Relaxed structures: amorphous Zn52Al36Ga12 oxide

A learned potential made each cell by melting and quenching, and DFT then relaxed it at 0 K.

A cell of the glass, with its volume free (Al16Ga6O56Zn23), relaxed in r2SCAN+rVV10:
101
Lattice="10.6203 0 0 0 10.6203 0 0 0 10.6203" pbc="T T T"
Zn 4.867 0.885 0.034
Zn 10.171 8.58 0.108
O 1.002 10.054 0.211
Zn 3.027 7.044 0.341
O 8.744 9.962 0.404
O 6.999 7.583 0.528
Al 7.109 9.265 0.594
Zn 0.299 1.21 0.732
Zn 5.968 6.01 0.809
O 2.19 2.026 0.924
Zn 2.648 4.165 0.926
Zn 10.239 5.187 1.028
O 9.946 7.086 1.249
O 4.135 5.753 1.283
O 7.074 3.237 1.548
O 4.483 0.535 1.928
Zn 1.082 9.312 2.012
O 9.862 1.346 2.243
O 3.874 3.262 2.187
O 1.234 4.924 2.206
O 6.936 9.99 2.175
O 2.383 7.857 2.259
Ga 8.777 10.478 2.361
Al 3.141 1.62 2.475
O 9.125 5.086 2.671
Al 7.578 4.24 2.845
O 6.311 5.559 2.895
O 2.004 0.167 3.028
Ga 4.556 4.76 2.951
Ga 9.534 7.115 3.032
O 9.974 9.108 2.963
Al 1.908 6.342 3.059
Al 5.585 10.491 3.142
Zn 3.031 9.166 3.623
Zn 10.59 4.216 3.716
Zn 0.304 0.92 3.846
O 3.27 5.762 4.017
O 4.982 9.02 3.962
O 0.54 6.808 4.071
Zn 6.214 7.182 4.071
O 8.425 0.201 4.213
O 5.956 1.158 4.32
O 3.373 1.885 4.343
O 7.893 3.265 4.282
O 8.146 7.497 4.284
O 0.672 2.66 4.608
O 5.121 3.997 4.729
Al 7.609 1.595 4.754
Zn 9.28 9.253 4.925
Al 4.895 2.317 5.093
O 9.829 4.924 5.419
Al 2.151 2.416 5.486
O 2.383 8.801 5.539
O 0.053 10.616 5.622
Ga 4.023 5.147 5.685
O 5.126 6.73 5.741
Zn 8.729 6.507 5.929
Zn 1.041 7.278 5.905
Zn 4.405 8.509 5.886
Ga 8.503 3.742 6.156
O 2.501 4.026 6.181
O 7.945 1.948 6.431
O 9.859 8.059 6.371
Al 1.536 10.119 6.407
O 2.237 1.075 6.644
Zn 0.63 4.485 6.615
O 4.912 2.162 6.85
Zn 9.672 1.15 6.914
O 7.699 5.216 6.914
O 4.811 9.647 7.305
O 10.033 3.14 7.395
Zn 6.099 6.087 7.453
Zn 3.91 0.647 7.57
O 4.614 4.846 7.639
O 1.235 6.125 7.56
Al 10.01 8.852 7.941
O 1.15 9.403 7.99
O 9.103 10.323 8.1
Al 4.783 3.165 8.29
Zn 2.755 4.917 8.35
O 6.629 7.645 8.365
O 3.129 3.031 8.881
Ga 5.356 8.839 8.869
O 9.684 7.484 9.035
Al 9.885 3.222 9.153
Al 0.615 6.308 9.289
O 3.134 0.383 9.426
Zn 8.123 0.567 9.47
O 0.484 2.049 9.584
Zn 7.931 6.686 9.56
Al 2.159 9.34 9.578
O 5.633 2.499 9.697
O 8.387 2.48 9.713
O 10.105 4.882 9.736
Al 2.214 1.87 9.768
O 3.786 8.467 9.774
O 6.926 5.053 9.994
O 1.378 7.746 10.021
O 6.238 10.19 9.957
O 2.049 5.339 10.072
Al 7.017 3.358 10.455

A cell of the glass, with its volume free (Al17Ga5O57Zn24), relaxed in r2SCAN+rVV10:
103
Lattice="10.6349 0 0 0 10.6349 0 0 0 10.6349" pbc="T T T"
Zn 4.498 5.817 0.043
Zn 5.289 2.903 0.208
O 0.646 0.264 0.461
Al 9.046 7.006 0.541
O 1.091 5.015 0.646
O 6.083 4.589 0.726
Al 1.593 6.875 0.936
O 4.925 1.327 1.213
O 2.076 2.51 1.343
O 5.343 7.226 1.35
Al 2.532 4.227 1.43
Ga 6.413 8.833 1.367
O 8.536 5.096 1.486
O 3.121 6.143 1.527
Al 6.777 6.036 1.599
O 10.532 7.045 1.56
O 9.226 1.569 1.842
O 2.141 8.422 1.819
O 7.875 7.659 1.882
Zn 0.605 1.764 2.231
Al 3.821 7.872 2.244
O 7.165 10.435 2.169
Zn 10.419 5.235 2.271
O 4.797 9.432 2.272
Zn 8.555 3.313 2.414
Al 5.495 0.395 2.546
Al 8.713 0.247 2.898
Zn 0.946 9.218 3.11
O 9.615 9.412 3.05
O 10.38 3.568 3.242
O 2.198 4.502 3.252
O 6.509 5.963 3.37
O 0.938 0.507 3.605
Ga 8.46 8.086 3.591
O 7.2 3.174 3.74
O 3.825 7.489 4.011
O 5.672 0.961 4.184
Zn 3.371 5.591 4.315
Al 1.076 3.759 4.394
Al 6.41 4.586 4.397
O 8.585 0.93 4.559
Zn 5.708 7.337 4.553
O 7.074 8.73 4.646
O 9.361 6.985 4.726
Al 7.072 1.808 4.835
O 4.742 4.279 4.77
O 1.119 8.377 4.937
O 3.258 9.916 4.923
Ga 2.021 0.663 5.036
O 2.052 2.582 5.364
Zn 9.155 5.186 5.547
Zn 4.984 10.353 5.518
O 0.317 4.708 5.643
Al 2.774 8.252 5.563
O 7.344 4.988 5.836
Al 10.279 8.089 5.783
Ga 9.74 0.515 6.041
Zn 3.969 3.011 5.964
O 2.859 6.459 6.102
O 9.14 9.396 6.25
O 0.931 0.389 6.521
O 6.738 2.196 6.508
O 5.749 7.511 6.504
Al 7.197 8.721 6.477
O 4.174 1.211 6.742
O 9.666 2.178 6.923
Zn 1.277 5.798 6.957
O 6.316 10.187 7.021
Zn 4.479 6.229 7.21
Zn 0.956 2.505 7.312
Zn 6.425 4.065 7.267
O 10.528 7.182 7.27
O 2.849 8.808 7.33
O 4.511 4.283 7.546
Al 5.77 1.167 7.572
Zn 2.752 0.146 7.784
O 7.876 8.014 8.025
O 1.419 4.379 8.258
Al 8.812 2.439 8.434
O 7.709 3.763 8.6
Al 9.444 7.36 8.604
O 2.227 1.825 8.688
Zn 3.226 3.513 8.791
Al 3.084 8.332 9.014
O 8.52 0.851 9.122
O 4.378 7.072 9.11
Zn 6.254 7.596 9.15
O 5.518 1.702 9.196
Zn 8.047 9.714 9.319
O 9.686 5.941 9.64
O 9.973 2.972 9.716
Ga 0.281 4.536 9.695
O 3.287 9.981 9.689
O 1.718 7.616 9.919
O 9.502 8.47 10.046
Zn 7.769 4.679 10.196
O 6.354 9.339 10.206
Zn 4.971 0.144 10.255
O 7.382 6.624 10.421
Zn 2.254 1.231 10.544
Zn 9.708 1.21 10.614
O 3.632 4.05 10.6
Zn 0.728 9.148 10.6

A cell of the glass, with its volume free (Al16Ga6O57Zn24), relaxed in r2SCAN+rVV10:
103
Lattice="10.587 0 0 0 10.587 0 0 0 10.587" pbc="T T T"
O 9.137 4.378 0.344
Al 2.908 5.687 0.311
O 3.377 9.798 0.321
Al 10.047 10.199 0.342
O 7.329 6.325 0.417
O 6.092 8.604 0.423
O 10.252 1.34 0.536
O 6.475 3.216 0.51
Al 2.251 8.462 0.543
Ga 10.122 5.961 0.582
Al 7.473 4.586 0.851
O 0.735 9.164 0.855
O 1.188 5.362 1.035
O 5.357 0.603 1.257
Ga 7.862 8.028 1.391
O 8.663 9.699 1.401
O 2.532 1.965 1.488
Al 6.149 2.031 1.78
O 3.45 4.801 1.842
O 3.119 7.394 1.764
O 9.417 6.97 1.995
Zn 4.968 8.104 2.003
Zn 3.747 0.107 2.141
Zn 0.658 1.796 2.097
O 7.631 1.531 2.523
Al 3.384 3.146 2.496
O 7.295 4.547 2.613
Zn 0.89 4.471 2.811
Al 8.61 0.142 2.863
O 6.822 7.703 2.903
O 5.049 2.81 2.977
Al 3.089 6.125 3.029
O 10.196 3.164 3.226
O 10.249 0.578 3.309
Zn 7.885 6.143 3.392
Zn 8.24 3.121 3.482
O 4.928 9.269 3.49
Zn 10.526 7.169 3.691
O 2.82 0.259 3.775
O 2.331 3.361 3.888
Zn 5.623 4.5 3.857
O 1.531 6.03 3.861
O 4.462 6.03 4.057
O 8.027 9.782 4.247
Zn 1.078 10.262 4.228
Al 6.47 8.862 4.335
O 9.094 6.464 4.75
Ga 10.201 2.148 4.916
O 0.425 8.618 4.982
Ga 3.967 9.966 5.02
O 8.339 1.974 5.102
O 6.788 5.017 5.339
Zn 2.596 2.104 5.375
O 3.266 8.328 5.619
O 5.846 10.181 5.561
O 0.786 1 5.737
Zn 1.535 4.805 5.657
O 6.606 7.648 5.692
Zn 9.16 9.01 5.709
Al 7.185 0.806 5.813
Zn 4.702 6.814 5.789
O 10.483 3.673 5.943
Al 7.964 6.321 6.086
Al 1.63 7.981 6.163
O 3.339 0.576 6.367
O 2.728 3.587 6.693
O 1.263 6.391 6.743
O 6.229 1.913 6.79
Zn 6.579 3.791 6.772
O 8.107 10.359 6.961
O 8.939 7.67 7.081
Zn 1.613 0.328 7.408
O 8.39 5 7.356
Zn 6.566 8.827 7.385
Al 9.626 3.745 7.45
O 4.09 6.492 7.55
Zn 4.787 0.831 7.559
O 1.479 8.968 7.668
O 9.027 2.279 8.284
Ga 1.994 3.3 8.33
Zn 3.44 8.178 8.337
O 5.721 4.151 8.44
Zn 10.235 8.49 8.355
O 4.949 9.435 8.44
Al 8.43 0.609 8.508
O 6.721 7.236 8.516
Zn 1.11 6.067 8.614
O 0.317 4.163 8.651
Al 4.404 5.215 8.681
Zn 8.413 6.402 8.716
O 1.581 1.594 8.861
O 9.579 10.055 9.242
Zn 6.057 2.485 9.342
O 4.434 1.364 9.387
O 2.898 4.544 9.419
O 6.983 0.668 9.472
O 10.068 6.866 9.559
O 2.3 7.2 9.86
Zn 9.956 2.829 10.011
Al 6.026 7.107 10.067
Ga 5.396 10.351 10.135
Zn 2.759 1.117 10.313
O 4.636 6.104 10.26

A cell of the glass, with its volume free (Al17Ga5O57Zn24), relaxed in r2SCAN+rVV10:
103
Lattice="10.6933 0 0 0 10.6933 0 0 0 10.6933" pbc="T T T"
O 3.686 0.199 0.161
O 9.882 0.856 0.258
Al 7.699 4.314 0.33
O 5.146 6.347 0.38
Zn 0.092 2.781 0.465
O 9.669 8.288 0.506
O 6.505 2.739 0.565
Al 3.161 9.315 0.725
Al 10.581 9.822 0.74
Zn 4.909 1.504 0.793
Zn 10.599 6.442 0.782
O 9.022 3.283 1.102
O 1.023 4.718 1.065
O 6.594 0.1 1.203
Zn 8.09 1.393 1.174
O 1.535 9.409 1.527
O 7.116 7.887 1.706
Zn 2.534 3.859 1.821
Al 6.016 6.444 1.823
O 4.185 2.972 1.914
O 6.92 4.938 1.865
O 4.369 8.935 2.003
Al 6.117 9.344 2.036
O 9.626 10.022 2.326
Ga 5.93 3.457 2.502
Zn 8.984 8.134 2.531
O 0.035 7.016 2.679
Al 9.028 3.227 2.904
Ga 1.246 8.384 3.039
O 7.475 2.34 3.095
O 10.347 2.074 3.194
O 5.246 6.623 3.367
O 1.702 3.964 3.636
O 9.18 4.787 3.606
Zn 0.357 5.337 3.63
Al 4.451 8.18 3.741
O 2.711 7.689 3.834
O 6.019 9.301 3.804
Ga 9.866 0.227 3.896
O 5.407 3.803 4.283
O 0.322 9.131 4.449
Al 0.928 2.453 4.54
Zn 3.497 3.779 4.514
O 8.375 7.738 4.567
Zn 6.888 1.356 4.673
Zn 8.077 5.771 4.706
O 8.226 10.597 4.731
O 2.644 2.117 5.027
Al 7.3 9.12 5.005
O 0.293 0.871 5.252
Zn 5.243 6.063 5.255
Zn 2.295 6.787 5.535
O 4.623 7.991 5.546
O 10.607 3.413 5.613
O 0.43 6.111 5.63
Zn 10.084 7.759 5.6
O 5.3 1.017 5.794
O 3.524 5.312 5.877
O 2.787 10.178 5.852
Ga 0.945 10.033 6
Al 3.566 1.09 6.073
Zn 6.158 3.517 6.102
O 6.874 5.437 6.095
O 7.598 2.249 6.427
Al 0.376 4.681 6.678
Al 3.592 8.831 6.667
O 7.007 9.148 6.764
Zn 9.361 2.622 6.919
O 10.472 9.055 7.056
O 2.264 7.858 7.184
Zn 6.701 0.673 7.257
O 1.833 3.995 7.475
Al 3.51 4.686 7.538
O 4.916 3.675 7.586
O 2.951 1.414 7.733
O 9.805 4.563 7.872
Zn 8.727 8.932 7.859
O 4.544 9.559 7.909
O 0.049 1.687 7.966
Zn 6.884 5.763 8.029
Al 5.942 8.533 8.073
O 5.295 6.919 8.238
Al 1.623 2.4 8.291
O 8.468 7.064 8.317
O 8.417 0.039 8.59
Zn 1.374 8.14 8.919
Zn 3.962 0.362 8.988
O 5.819 1.122 8.969
Al 9.537 5.85 9.011
Ga 10.144 0.409 9.107
Zn 5.945 3.017 9.11
O 3.303 5.436 9.102
O 7.24 4.372 9.3
O 0.472 6.426 9.452
O 6.668 8.777 9.635
Al 4.232 6.789 9.713
O 0.627 9.813 9.71
Zn 1.68 4.873 9.903
O 1.584 2.835 9.981
Zn 6.976 10.618 9.963
O 3.096 8.101 10.139
Zn 7.979 7.656 10.472
O 8.842 5.734 10.682

A cell of the glass, with its volume free (Al16Ga6O57Zn24), relaxed in r2SCAN+rVV10:
103
Lattice="10.7053 0 0 0 10.7053 0 0 0 10.7053" pbc="T T T"
O 2.055 3.984 0.147
O 8.989 1.136 0.167
Zn 6.389 3.597 0.273
Zn 9.184 9.017 0.325
Al 9.42 2.752 0.529
O 4.67 4.634 0.527
O 1.431 0.781 0.619
O 3.78 9.271 0.8
Zn 8.786 5.856 0.971
Al 0.983 7.214 0.961
O 6.019 7.342 1.163
O 0.024 5.744 1.261
Zn 5.595 9.752 1.286
O 6.538 0.687 1.388
O 10.609 8.494 1.413
Al 0.883 4.252 1.503
Zn 4.448 6.299 1.538
O 3.888 1.664 1.629
Zn 3.568 3.558 1.793
O 2.628 7.173 1.806
O 10.341 3.061 1.957
Ga 2.294 0.912 2.247
O 6.482 3.358 2.209
Ga 5.549 1.756 2.506
O 7.952 6.163 2.649
Al 3.5 8.683 2.629
O 2.089 4.502 2.745
O 7.89 8.914 2.759
Al 6.671 7.531 2.901
O 5.277 8.854 3.081
O 2.409 9.997 3.07
Zn 9.75 8.664 3.165
O 5.296 6.171 3.367
Zn 10.517 1.796 3.528
O 1.704 2.055 3.584
Ga 5.858 4.412 3.598
Zn 2.014 6.34 3.661
O 4.265 3.489 3.784
Zn 6.812 10.216 3.751
O 5.671 0.988 4.142
O 10.498 10.321 4.086
O 0.44 7.673 4.211
O 3.076 7.899 4.274
Al 2.515 3.511 4.356
Ga 8.279 5.874 4.429
Ga 1.479 9.271 4.559
O 9.246 1.789 4.945
O 7.159 4.411 4.914
O 7.213 7.335 4.861
Zn 4.544 6.986 5.085
O 1.977 5.047 5.209
O 9.68 5.215 5.328
Al 9.375 0.084 5.387
O 7.755 10.023 5.522
Zn 4.759 1.755 5.646
Zn 8.978 3.464 5.743
Zn 0.475 6.315 5.722
O 2.914 2.688 5.933
Al 7.086 8.518 6.15
O 2.118 9.955 6.15
O 4.582 5.611 6.511
O 5.338 8.261 6.542
Zn 6.294 4.525 6.689
Zn 2.269 1.107 6.918
O 5.891 2.717 6.946
Zn 2.955 4.477 6.907
O 10.091 10.326 6.894
Zn 3.925 9.506 7.168
O 4.245 0.656 7.267
O 0.871 7.326 7.268
O 8.64 3.329 7.636
O 8.186 8.259 7.57
Zn 0.994 9.222 7.693
Zn 7.369 1.907 7.815
Ga 5.174 6.746 7.941
O 6.888 5.87 7.984
Al 8.95 9.82 8.099
O 1.439 4.617 8.237
Zn 4.817 1.96 8.534
Al 8.319 6.747 8.476
O 7.746 0.259 8.59
O 1.347 1.452 8.604
O 9.757 5.755 8.626
Al 0.819 6.23 8.601
O 2.707 9.375 8.772
O 3.448 3.246 8.887
Al 9.299 4.101 9.005
O 3.77 6.124 9.071
Al 1.556 3.095 9.224
O 5.406 8.09 9.207
O 10.13 9.539 9.371
O 6.332 2.063 9.797
Zn 0.056 0.627 9.885
O 10.527 3.186 9.881
Al 3.483 4.652 9.916
Zn 3.385 7.913 9.9
O 1.429 7.063 10.007
O 8.179 7.104 10.203
Zn 2.666 10.485 10.307
Al 7.327 0.631 10.401
Al 6.639 7.953 10.389
O 8.333 4.094 10.613
O 7.31 9.535 10.665

A cell of the glass, with its volume free (Al17Ga5O57Zn24), relaxed in r2SCAN+rVV10:
103
Lattice="10.6583 0 0 0 10.6583 0 0 0 10.6583" pbc="T T T"
O 1.813 0.737 0.23
Al 1.303 2.508 0.206
O 7.227 9.201 0.201
Al 6.457 1.886 0.393
Zn 5.31 9.662 0.428
Al 8.865 2.968 0.579
Zn 2.107 5.325 0.802
O 6.832 6.128 0.762
Ga 5.042 6.537 0.814
O 4.071 4.973 1.003
O 5.376 0.783 1.118
O 10.279 2.057 1.142
Zn 9.95 6.329 1.317
Zn 1.817 8.344 1.339
O 1.461 3.722 1.491
O 7.292 2.938 1.553
O 9.316 4.499 1.592
Zn 7.5 8.043 1.594
Zn 10.001 0.255 1.683
Al 2.417 0.162 1.818
O 1.118 6.715 2.075
O 3.473 9.392 2.081
Zn 7.536 5.073 2.281
O 3.159 1.58 2.397
O 0.985 9.986 2.446
O 4.757 6.839 2.682
O 8.52 6.909 2.692
Zn 0.005 3.586 2.808
O 6.136 9.228 2.86
Zn 5.051 0.827 2.993
O 8.947 10.07 3.024
Zn 4.553 4.914 3.062
Al 4.552 8.499 3.161
Zn 7.7 2.595 3.508
O 6.428 4.381 3.734
Al 7.414 10.021 3.807
Al 0.933 6.598 3.857
Al 2.905 2.242 3.957
O 6.772 0.995 4.076
O 3.372 3.897 4.109
Zn 10.603 9.678 4.08
O 9.501 2.63 4.214
O 0.493 4.957 4.316
Ga 8.688 7.25 4.511
O 10.458 7.767 4.525
O 1.446 1.595 4.682
O 4.121 1.191 4.762
O 2.386 6.763 4.798
O 4.266 8.712 4.891
O 7.658 8.722 5.064
O 8.327 5.635 5.341
Al 10.527 1.819 5.412
Zn 2.343 4.839 5.363
Al 6.689 4.893 5.432
Zn 5.933 8.104 5.642
Zn 5.617 1.836 5.751
Al 2.884 8.088 5.799
O 1.742 9.439 5.846
O 10.013 0.07 5.872
Zn 10.017 4.736 5.889
Zn 2.676 0.496 5.998
O 5.661 6.178 6.059
O 6.337 3.488 6.405
O 0.261 2.933 6.725
O 6.359 0.473 6.876
Zn 8.324 0.512 6.899
Al 0.357 9.578 6.977
O 2.416 4.548 7.215
O 3.109 1.684 7.391
O 8.62 2.269 7.538
O 3.016 7.588 7.49
O 5.68 8.316 7.593
O 10.366 8.054 7.67
O 10.098 5.11 7.808
Al 5.806 6.56 7.801
Ga 1.837 2.902 7.967
Al 6.093 9.919 8.072
Zn 6.95 2.916 8.169
O 0.86 10.646 8.207
Al 9.776 3.374 8.299
Ga 2.962 5.905 8.276
O 7.44 6.402 8.307
Zn 8.517 7.944 8.368
O 7.922 9.823 8.432
O 4.708 5.616 8.821
Ga 0.109 6.526 8.803
Zn 3.957 1.398 9.129
Zn 3.454 8.683 9.111
O 4.737 10.308 9.146
O 0.451 2.816 9.307
O 5.701 2.618 9.613
O 1.712 6.007 9.632
O 8.566 3.781 9.668
O 2.856 2.93 9.768
Zn 7.995 5.59 9.936
Al 0.898 10.232 9.861
Zn 4.431 4.026 10.012
Al 8.35 10.285 10.114
O 9.551 6.875 10.164
O 1.829 8.792 10.162
O 7.994 1.288 10.456
O 4.55 7.967 10.543
O 9.98 10.002 10.571
